Relaxed surfaces of C6Ba2F5Sr (P-6m2)

Miller indices refer to the conventional cell with roughly a = 4.3 Å, c = 11.4 Å. A slab's termination, or an adsorbate's site, needn't be the most stable one. Unless it was free, the lattice is the bulk crystal's, which may come from another functional.

A (0001) slab (2 Ba, 6 C, 5 F and 1 Sr atoms), relaxed in r2SCAN with the first 5 atoms held:
14
Lattice="4.3242 0 0 -2.1621 3.7448 0 0 0 24.3877" pbc="T T F"
Sr 2.162 1.248 10.773
F 0 2.497 10.773
F 0 0 12.266
F 2.162 1.248 13.295
Ba 0 2.497 13.646
Ba 0 2.497 7.892
F 2.162 1.248 8.229
F 0 0 9.227
C 1.441 0 16.472
C 2.883 0 16.472
C -0.721 1.248 16.472
C 0.721 1.248 16.472
C -1.441 2.496 16.472
C 1.441 2.496 16.472
